Relaxed crystal structures

CoMnSe3 (P6322), relaxed in r2SCAN+rVV10:
{"group": "P6_322", "cell": {"a": 6.282, "c": 5.526}, "sites": [["Co", "2b", 0, 0, 0.25], ["Mn", "2c", "1/3", "2/3", 0.25], ["Se", "6g", 0.314, 0, 0]]}

CoMnSe3 (C2/m), relaxed in r2SCAN+rVV10:
{"group": "C2/m", "cell": {"a": 12.835, "b": 3.617, "c": 8.184, "beta": 103.19}, "sites": [["Co", "4i", 0.3278, 0, 0.6698], ["Mn", "4i", 0.141, 0, 0.8166], ["Se", "4i", 0.5106, 0, 0.817], ["Se", "4i", 0.8531, 0, 0.494], ["Se", "4i", 0.2057, 0, 0.1467]]}

MgCoSe3 (C2/m), relaxed in r2SCAN+rVV10:
{"group": "C2/m", "cell": {"a": 13.676, "b": 3.699, "c": 7.982, "beta": 105.15}, "sites": [["Co", "4i", 0.3207, 0, 0.6772], ["Mg", "4i", 0.1271, 0, 0.8219], ["Se", "4i", 0.4936, 0, 0.8439], ["Se", "4i", 0.8486, 0, 0.5029], ["Se", "4i", 0.2198, 0, 0.1554]]}

CoMnSe3 (Pca21), relaxed in r2SCAN+rVV10:
{"group": "Pca2_1", "cell": {"a": 6.297, "b": 8.975, "c": 6.357}, "sites": [["Co", "4a", 0.0028, 0.8578, 0.034], ["Mn", "4a", 0.0057, 0.6538, 0.4445], ["Se", "4a", 0.1473, 0.9147, 0.3934], ["Se", "4a", 0.1326, 0.6009, 0.0805], ["Se", "4a", 0.6964, 0.7604, 0.2429]]}

CoMnSe3 (Pmn21), relaxed in r2SCAN+rVV10:
{"group": "Pmn2_1", "cell": {"a": 3.684, "b": 68.88, "c": 5.849}, "sites": [["Co", "2a", 0, -0.0175, -0.0003], ["Co", "2a", 0, 0.0525, -0.0002], ["Co", "2a", 0, -0.0875, -0.0001], ["Co", "2a", 0, 0.1225, -0.0001], ["Co", "2a", 0, -0.1575, 0.0002], ["Co", "2a", 0, 0.1926, 0.0008], ["Co", "2a", 0, -0.2273, -0.0002], ["Co", "2a", 0, -0.2993, -0.0209], ["Mn", "2a", 0, 0.2671, -0.0042], ["Mn", "2a", 0, 0.3211, 0.9678], ["Mn", "2a", 0, -0.3507, 0.9818], ["Mn", "2a", 0, 0.3762, 0.9807], ["Mn", "2a", 0, -0.4052, 0.9836], ["Mn", "2a", 0, 0.431, 0.9815], ["Mn", "2a", 0, -0.4598, 0.9823], ["Mn", "2a", 0, 0.4856, 0.9819], ["Se", "2a", 0, -0.003, 0.374], ["Se", "2a", 0, -0.0319, 0.6254], ["Se", "2a", 0, 0.0669, 0.3742], ["Se", "2a", 0, 0.0381, 0.6255], ["Se", "2a", 0, -0.0731, 0.3742], ["Se", "2a", 0, -0.102, 0.6257], ["Se", "2a", 0, 0.137, 0.3744], ["Se", "2a", 0, 0.108, 0.6256], ["Se", "2a", 0, -0.1431, 0.3741], ["Se", "2a", 0, -0.1719, 0.6259], ["Se", "2a", 0, 0.2068, 0.3755], ["Se", "2a", 0, 0.1781, 0.6259], ["Se", "2a", 0, -0.2134, 0.3753], ["Se", "2a", 0, -0.2416, 0.6278], ["Se", "2a", 0, 0.2483, 0.6191], ["Se", "2a", 0, 0.2787, 0.4081], ["Se", "2a", 0, -0.2941, 0.4041], ["Se", "2a", 0, 0.3236, 0.4225], ["Se", "2a", 0, -0.3491, 0.4279], ["Se", "2a", 0, 0.3776, 0.4283], ["Se", "2a", 0, -0.4039, 0.4293], ["Se", "2a", 0, 0.4322, 0.4284], ["Se", "2a", 0, -0.4586, 0.4288], ["Se", "2a", 0, 0.4868, 0.4286]]}

CoMnSe3 (Pmn21), relaxed in r2SCAN+rVV10:
{"group": "Pmn2_1", "cell": {"a": 3.68, "b": 65.602, "c": 5.989}, "sites": [["Co", "2a", 0, -0.0182, -0.0005], ["Co", "2a", 0, 0.0547, -0.0005], ["Co", "2a", 0, -0.0912, -0.0006], ["Co", "2a", 0, 0.1277, -0.0006], ["Co", "2a", 0, -0.1642, -0.0002], ["Co", "2a", 0, 0.2006, 0], ["Co", "2a", 0, -0.2372, 0.0037], ["Co", "2a", 0, 0.2726, 0.0011], ["Se", "2a", 0, -0.0032, 0.3749], ["Se", "2a", 0, -0.0333, 0.6241], ["Se", "2a", 0, 0.0698, 0.3748], ["Se", "2a", 0, 0.0397, 0.6241], ["Se", "2a", 0, -0.0761, 0.3748], ["Se", "2a", 0, -0.1063, 0.6241], ["Se", "2a", 0, 0.1427, 0.3752], ["Se", "2a", 0, 0.1126, 0.6242], ["Se", "2a", 0, -0.1491, 0.3749], ["Se", "2a", 0, -0.1792, 0.6249], ["Se", "2a", 0, 0.2158, 0.376], ["Se", "2a", 0, 0.1857, 0.6247], ["Se", "2a", 0, -0.2222, 0.376], ["Se", "2a", 0, -0.2522, 0.6227], ["Se", "2a", 0, 0.2874, 0.3676], ["Se", "2a", 0, 0.2587, 0.6282], ["Mn", "2a", 0, 0.3208, 0.1128], ["Mn", "2a", 0, 0.3189, 0.6219], ["Mn", "2a", 0, -0.3712, 0.1197], ["Mn", "2a", 0, -0.3712, 0.6214], ["Mn", "2a", 0, 0.4227, 0.1203], ["Mn", "2a", 0, 0.4227, 0.6205], ["Mn", "2a", 0, -0.4742, 0.1204], ["Mn", "2a", 0, -0.4742, 0.6204], ["Se", "2a", 0, -0.3015, 0.3781], ["Se", "2a", 0, -0.3373, 0.873], ["Se", "2a", 0, 0.3539, 0.8686], ["Se", "2a", 0, 0.3887, 0.3702], ["Se", "2a", 0, -0.4053, 0.3702], ["Se", "2a", 0, -0.4401, 0.8704], ["Se", "2a", 0, 0.4568, 0.8704], ["Se", "2a", 0, 0.4916, 0.3704]]}

CoMnSe3 (Pmn21), relaxed in r2SCAN+rVV10:
{"group": "Pmn2_1", "cell": {"a": 3.771, "b": 10.405, "c": 4.93}, "sites": [["Co", "2a", 0, 0.1377, 0], ["Mn", "2a", 0, 0.5795, -0.0275], ["Se", "2a", 0, 0.7964, 0.2132], ["Se", "2a", 0, 0.9277, 0.8039], ["Se", "2a", 0, 0.3639, 0.1673]]}

CoMnSe3 (C2/m), relaxed in r2SCAN+rVV10:
{"group": "C2/m", "cell": {"a": 12.631, "b": 3.7, "c": 7.98, "beta": 99.19}, "sites": [["Mn", "4i", 0.3314, 0, 0.6557], ["Co", "4i", 0.148, 0, 0.8448], ["Se", "4i", 0.5252, 0, 0.8562], ["Se", "4i", 0.8756, 0, 0.4627], ["Se", "4i", 0.2145, 0, 0.1411]]}

CoMnSe3 (P1), relaxed in r2SCAN+rVV10:
{"group": "P1", "cell": {"a": 5.713, "b": 5.73, "c": 45.328, "alpha": 89.98, "beta": 89.93, "gamma": 89.97}, "sites": [["Co", "1a", 0, 0, 0], ["Co", "1a", 0.0001, 0.4979, 0.0662], ["Co", "1a", 0.0008, 0.4994, 0.9342], ["Co", "1a", 0.001, 0.9997, 0.8684], ["Co", "1a", 0.0017, 0.5007, 0.8025], ["Co", "1a", 0.0016, 0.9989, 0.7363], ["Co", "1a", 0.0093, 0.4971, 0.6708], ["Co", "1a", 0.497, 0.9969, 0.6709], ["Co", "1a", 0.4985, 0.9979, 0.0662], ["Co", "1a", 0.4999, 0.5, 0], ["Co", "1a", 0.5003, 0.9995, 0.9342], ["Co", "1a", 0.5014, 0.4997, 0.8684], ["Co", "1a", 0.5018, 0.0007, 0.8025], ["Co", "1a", 0.5032, 0.499, 0.7363], ["Co", "1a", 0.5051, 0.4957, 0.1316], ["Co", "1a", 0.9924, 0.9957, 0.1316], ["Mn", "1a", 0.0006, 0.0784, 0.4865], ["Mn", "1a", 0.0026, 0.5784, 0.5468], ["Mn", "1a", 0.0228, 0.5475, 0.2027], ["Mn", "1a", 0.0417, 0.1293, 0.3714], ["Mn", "1a", 0.4622, 0.0558, 0.4289], ["Mn", "1a", 0.4663, 0.0561, 0.3154], ["Mn", "1a", 0.4715, 0.0468, 0.2026], ["Mn", "1a", 0.4834, 0.0767, 0.5443], ["Mn", "1a", 0.4981, 0.6, 0.2555], ["Mn", "1a", 0.518, 0.5767, 0.4865], ["Mn", "1a", 0.5264, 0.559, 0.5997], ["Mn", "1a", 0.5288, 0.6402, 0.3714], ["Mn", "1a", 0.9688, 0.559, 0.3161], ["Mn", "1a", 0.971, 0.5672, 0.4308], ["Mn", "1a", 0.9758, 0.0535, 0.5999], ["Mn", "1a", 0.997, 0.1002, 0.2555], ["Se", "1a", 0.0033, 0.103, 0.544], ["Se", "1a", 0.0078, 0.6058, 0.3728], ["Se", "1a", 0.02, 0.0928, 0.1985], ["Se", "1a", 0.1209, 0.1209, 0.0506], ["Se", "1a", 0.1212, 0.378, 0.9844], ["Se", "1a", 0.1221, 0.122, 0.9185], ["Se", "1a", 0.1224, 0.1276, 0.6544], ["Se", "1a", 0.1227, 0.1226, 0.7868], ["Se", "1a", 0.1229, 0.3775, 0.8527], ["Se", "1a", 0.1241, 0.3733, 0.1185], ["Se", "1a", 0.125, 0.3772, 0.7211], ["Se", "1a", 0.3737, 0.8734, 0.1185], ["Se", "1a", 0.378, 0.6209, 0.0506], ["Se", "1a", 0.3792, 0.622, 0.9185], ["Se", "1a", 0.379, 0.8781, 0.9844], ["Se", "1a", 0.3801, 0.8774, 0.7211], ["Se", "1a", 0.3797, 0.8775, 0.8527], ["Se", "1a", 0.381, 0.6226, 0.7868], ["Se", "1a", 0.3838, 0.6277, 0.6545], ["Se", "1a", 0.4759, 0.5924, 0.1985], ["Se", "1a", 0.4867, 0.6012, 0.5439], ["Se", "1a", 0.4913, 0.5875, 0.3144], ["Se", "1a", 0.4938, 0.5913, 0.429], ["Se", "1a", 0.5041, 0.0989, 0.4865], ["Se", "1a", 0.5093, 0.1032, 0.258], ["Se", "1a", 0.5116, 0.1078, 0.3721], ["Se", "1a", 0.5182, 0.0971, 0.6021], ["Se", "1a", 0.6175, 0.126, 0.148], ["Se", "1a", 0.6206, 0.1218, 0.0157], ["Se", "1a", 0.6224, 0.1221, 0.884], ["Se", "1a", 0.6217, 0.3761, 0.0814], ["Se", "1a", 0.622, 0.3772, 0.9498], ["Se", "1a", 0.6228, 0.3786, 0.8181], ["Se", "1a", 0.6236, 0.1219, 0.7519], ["Se", "1a", 0.6283, 0.3747, 0.6839], ["Se", "1a", 0.8768, 0.8762, 0.0814], ["Se", "1a", 0.878, 0.8746, 0.684], ["Se", "1a", 0.879, 0.6218, 0.0157], ["Se", "1a", 0.8788, 0.8772, 0.9498], ["Se", "1a", 0.8795, 0.6221, 0.884], ["Se", "1a", 0.8796, 0.6261, 0.148], ["Se", "1a", 0.8805, 0.8786, 0.8181], ["Se", "1a", 0.8808, 0.6219, 0.7519], ["Se", "1a", 0.9783, 0.5968, 0.6038], ["Se", "1a", 0.9919, 0.6031, 0.2582], ["Se", "1a", 0.9944, 0.0886, 0.3143], ["Se", "1a", 0.9938, 0.0949, 0.429], ["Se", "1a", 0.9993, 0.5994, 0.4879]]}

CoMnSe3 (P-3), relaxed in r2SCAN+rVV10:
{"group": "P-3", "cell": {"a": 6.224, "c": 22.652}, "sites": [["Co", "1a", 0, 0, 0], ["Co", "1b", 0, 0, 0.5], ["Co", "2c", 0, 0, 0.2413], ["Co", "2d", "1/3", "2/3", 0.0013], ["Co", "2d", "1/3", "2/3", 0.7557], ["Mn", "2c", 0, 0, 0.3678], ["Mn", "2d", "1/3", "2/3", 0.243], ["Mn", "2d", "1/3", "2/3", 0.5001], ["Mn", "2d", "1/3", "2/3", 0.8819], ["Se", "6g", 0.0003, 0.322, 0.4392], ["Se", "6g", -0.0035, 0.329, 0.9465], ["Se", "6g", 0.0101, 0.3342, 0.7001], ["Se", "6g", 0.0076, 0.6762, 0.8138]]}
